Relaxed point defects in WAlN3 (Cc)

Each is one defect in a periodic cell, named by the atoms that it adds and removes. Nearby atoms may have rearranged, and its site needn't be the most stable one. Unless it was free, the lattice is the bulk crystal's, which may come from another functional.

O in place of one N atom (Al12N35OW12, charge -1), loosely relaxed in r2SCAN:
60
Lattice="-9.8774 0 -0.0642 -4.9387 8.9891 -0.0321 -0.0697 0 -10.7825" pbc="T T T"
N -7.215 2.325 -10.289
N -12.11 5.219 -10.177
N -7.698 5.244 -10.173
N -7.255 8.302 -10.17
N -2.83 2.226 -10.085
N -12.664 8.131 -9.99
W -8.25 0.979 -9.559
O -10.045 1.328 -9.482
N -4.933 4.179 -9.473
N -9.875 7.093 -9.488
Al -6.717 3.851 -9.331
Al -11.662 6.779 -9.251
W -8.154 6.903 -9.296
Al -1.852 0.852 -9.229
W -3.218 3.911 -9.23
N -7.662 0.663 -7.636
N -7.223 3.686 -7.554
N -12.133 6.611 -7.466
N -2.287 0.699 -7.44
N -2.772 3.733 -7.356
N -7.702 6.734 -7.437
N -4.958 1.838 -6.809
N -9.865 4.79 -6.804
N -4.923 7.825 -6.835
Al -6.778 2.082 -6.709
W -13.057 8.052 -6.723
W -8.142 5.034 -6.63
Al -6.686 8.134 -6.587
W -3.242 2.051 -6.547
Al -11.641 5.106 -6.537
N -7.223 2.315 -4.9
N -12.6 8.238 -4.856
N -7.68 5.244 -4.778
N -7.21 8.289 -4.801
N -2.789 2.235 -4.682
N -12.102 5.286 -4.736
N -9.88 1.148 -4.185
N -4.916 4.189 -4.085
N -9.863 7.15 -4.112
W -8.145 0.933 -4.001
Al -6.699 3.837 -3.96
Al -1.768 0.848 -3.859
W -8.14 6.918 -3.928
W -3.201 3.927 -3.844
Al -11.661 6.899 -3.844
N -7.663 0.826 -2.184
N -7.175 3.751 -2.16
N -2.236 0.755 -2.057
N -7.661 6.791 -2.066
N -2.737 3.817 -1.979
N -12.067 6.855 -2.029
N -9.834 4.877 -1.451
N -4.891 1.885 -1.449
Al -6.69 2.169 -1.305
N -4.913 7.93 -1.266
W -3.178 2.116 -1.181
W -8.107 5.094 -1.25
Al -11.617 5.258 -1.217
Al -6.696 8.182 -1.183
W -13.085 8.249 -1.1

O in place of one N atom (Al12N35OW12, atomic moments summing to 0.9 μB), loosely relaxed in r2SCAN:
60
Lattice="-9.8774 0 -0.0642 -4.9387 8.9891 -0.0321 -0.0697 0 -10.7825" pbc="T T T"
N -7.242 2.265 -10.217
N -7.71 5.216 -10.154
N -12.165 5.28 -10.233
N -7.204 8.274 -10.181
N -2.757 2.231 -10.117
N -12.623 8.236 -10.124
O -9.991 1.236 -9.451
N -4.938 4.115 -9.516
N -9.862 7.131 -9.544
W -8.182 0.935 -9.347
Al -6.721 3.831 -9.301
W -3.215 3.914 -9.283
Al -11.647 6.821 -9.323
W -8.146 6.9 -9.312
Al -1.817 0.839 -9.245
N -2.28 0.705 -7.459
N -7.718 0.781 -7.498
N -7.2 3.714 -7.514
N -12.129 6.687 -7.535
N -2.77 3.75 -7.416
N -7.703 6.749 -7.447
N -9.865 4.826 -6.85
N -4.942 1.834 -6.812
N -4.927 7.863 -6.846
W -13.076 8.059 -6.688
W -3.223 2.067 -6.582
Al -6.727 2.154 -6.616
Al -11.648 5.137 -6.625
W -8.147 5.061 -6.621
Al -6.708 8.142 -6.593
N -7.199 2.279 -4.821
N -7.696 5.223 -4.757
N -12.118 5.266 -4.829
N -12.629 8.21 -4.825
N -7.182 8.267 -4.799
N -2.764 2.221 -4.718
N -9.852 7.151 -4.153
N -9.852 1.143 -4.128
N -4.916 4.152 -4.118
Al -1.756 0.838 -3.868
W -8.128 0.903 -3.94
Al -6.699 3.83 -3.914
W -3.196 3.911 -3.892
Al -11.639 6.839 -3.943
W -8.134 6.91 -3.925
N -2.233 0.712 -2.072
N -7.663 0.775 -2.086
N -7.167 3.715 -2.112
N -12.105 6.725 -2.145
N -7.67 6.761 -2.06
N -2.733 3.763 -2.03
N -4.888 1.842 -1.398
N -9.834 4.844 -1.448
N -4.89 7.854 -1.352
Al -11.621 5.166 -1.252
Al -6.675 2.144 -1.244
W -3.166 2.077 -1.195
W -8.111 5.072 -1.234
W -13.044 8.083 -1.236
Al -6.678 8.147 -1.203
